Relaxed structures from a DFT study of atomic Cl adsorbed on a free monolayer of h-BN

They can include metastable forms and reference structures, such as a clean host or a free molecule. Learned potentials proposed many of the starting structures, and made any amorphous part.

A slab (B25ClN25, net moment 1 μB), relaxed in r2SCAN+rVV10 with the first atom held:
51
Lattice="12.5026 0 0 -6.2513 10.8276 0 0 0 17" pbc="T T F"
B 0 1.444 5.028
N 1.251 0.722 5.027
N 3.751 0.721 5.024
N 6.252 0.721 5.024
N 8.752 0.721 5.022
N 11.252 0.722 5.026
B 2.501 1.443 5.029
B 5.001 1.44 5.025
B 7.503 1.44 5.023
B 10.002 1.443 5.026
N 0 2.888 5.027
N 2.502 2.888 5.029
N 5.001 2.885 5.023
N 7.502 2.885 5.018
N 10.001 2.888 5.024
B -1.25 3.61 5.026
B 1.25 3.61 5.029
B 3.751 3.609 5.032
B 8.753 3.609 5.026
N -1.249 5.053 5.022
N 1.25 5.053 5.027
N 3.749 5.054 5.028
N 8.755 5.054 5.018
B -2.497 5.776 5.023
B 0 5.775 5.027
B 2.497 5.776 5.03
N -2.499 7.219 5.024
N 0 7.219 5.027
N 2.5 7.219 5.03
N 4.999 7.22 5.028
N 7.504 7.22 5.022
B -3.748 7.943 5.024
B -1.249 7.941 5.027
B 1.25 7.941 5.03
B 3.748 7.943 5.03
B 6.252 7.941 5.032
N -3.75 9.385 5.024
N -1.25 9.384 5.026
N 1.251 9.384 5.027
N 3.751 9.384 5.027
N 6.252 9.383 5.029
B -5 10.106 5.028
B -2.5 10.105 5.026
B 0 10.105 5.027
B 2.5 10.105 5.027
B 5.001 10.106 5.029
B 6.252 3.587 5.052
N 6.252 5.053 5.067
B 4.983 5.786 5.057
B 7.521 5.786 5.052
Cl 6.266 5.045 7.607

A slab (B25ClN25, net moment 1 μB), relaxed in r2SCAN+rVV10 with the first atom held:
51
Lattice="12.5026 0 0 -6.2513 10.8276 0 0 0 17" pbc="T T F"
B 0 1.444 5.028
N 1.25 0.742 4.996
N 3.75 0.745 4.999
N 6.251 0.744 4.999
N 8.753 0.745 4.998
N 11.252 0.742 4.996
B 2.501 1.465 5.003
B 5.001 1.466 4.999
B 7.501 1.466 4.999
B 10.001 1.465 5.002
N 0 2.909 5.04
N 2.503 2.91 4.995
N 5.002 2.91 4.994
N 7.501 2.91 4.994
N 10 2.91 4.995
B -1.269 3.642 5.026
B 1.269 3.642 5.026
B 3.754 3.633 4.996
B 6.251 3.632 4.996
B 8.748 3.633 4.996
N -1.252 5.076 4.994
N 1.252 5.076 4.994
N 3.752 5.075 4.995
N 6.251 5.075 4.995
N 8.751 5.075 4.995
B -2.503 5.799 4.996
B 0 5.798 5.001
B 2.503 5.799 4.996
B 5.002 5.797 4.997
B 7.501 5.797 4.997
N -2.501 7.241 4.995
N 0 7.239 4.998
N 2.501 7.241 4.994
N 5.001 7.24 4.995
N 7.501 7.24 4.995
B -3.751 7.962 4.997
B -1.251 7.962 4.999
B 1.251 7.962 4.998
B 3.751 7.962 4.996
B 6.251 7.961 4.997
N -3.751 9.405 4.995
N -1.251 9.406 4.999
N 1.25 9.406 4.998
N 3.751 9.405 4.994
N 6.251 9.405 4.996
B -5 10.124 4.998
B -2.501 10.127 5
B 0 10.128 5
B 2.501 10.127 4.999
B 5 10.124 4.997
Cl -0.003 2.908 7.578

A slab (B25ClN25, net moment 1 μB), relaxed in r2SCAN+rVV10 with the first atom held:
51
Lattice="12.5026 0 0 -6.2513 10.8276 0 0 0 17" pbc="T T F"
B 0 1.44 5.03
N 1.252 0.718 5.026
N 6.257 0.718 5.019
N 8.756 0.717 5.023
N 11.255 0.717 5.028
B 5.024 1.45 5.05
B 7.509 1.44 5.022
B 10.006 1.439 5.027
N 0.003 2.883 5.028
N 2.502 2.884 5.022
N 5.007 2.884 5.018
N 7.506 2.883 5.021
N 10.006 2.882 5.025
B -1.248 3.605 5.028
B 1.251 3.607 5.026
B 3.754 3.605 5.027
B 6.258 3.607 5.021
B 8.756 3.605 5.024
N -1.247 5.048 5.024
N 1.253 5.048 5.023
N 3.754 5.046 5.024
N 6.255 5.048 5.02
N 8.755 5.048 5.022
B -2.497 5.769 5.025
B 0.003 5.769 5.024
B 2.503 5.77 5.026
B 5.005 5.77 5.025
B 7.506 5.769 5.023
N -2.497 7.213 5.023
N 0.004 7.213 5.022
N 2.504 7.213 5.026
N 5.005 7.213 5.026
N 7.505 7.213 5.022
B -3.748 7.932 5.024
B -1.246 7.932 5.023
B 1.253 7.935 5.026
B 3.754 7.935 5.028
B 6.255 7.935 5.027
N -3.747 9.376 5.022
N -1.247 9.376 5.02
N 1.253 9.38 5.025
N 3.754 9.379 5.028
N 6.256 9.38 5.029
B -4.998 10.1 5.032
B 0.004 10.1 5.027
B 2.504 10.101 5.027
B 5.004 10.101 5.03
N 3.754 0.717 5.064
B 2.485 1.45 5.054
B -2.497 10.079 5.052
Cl 3.76 0.708 7.604
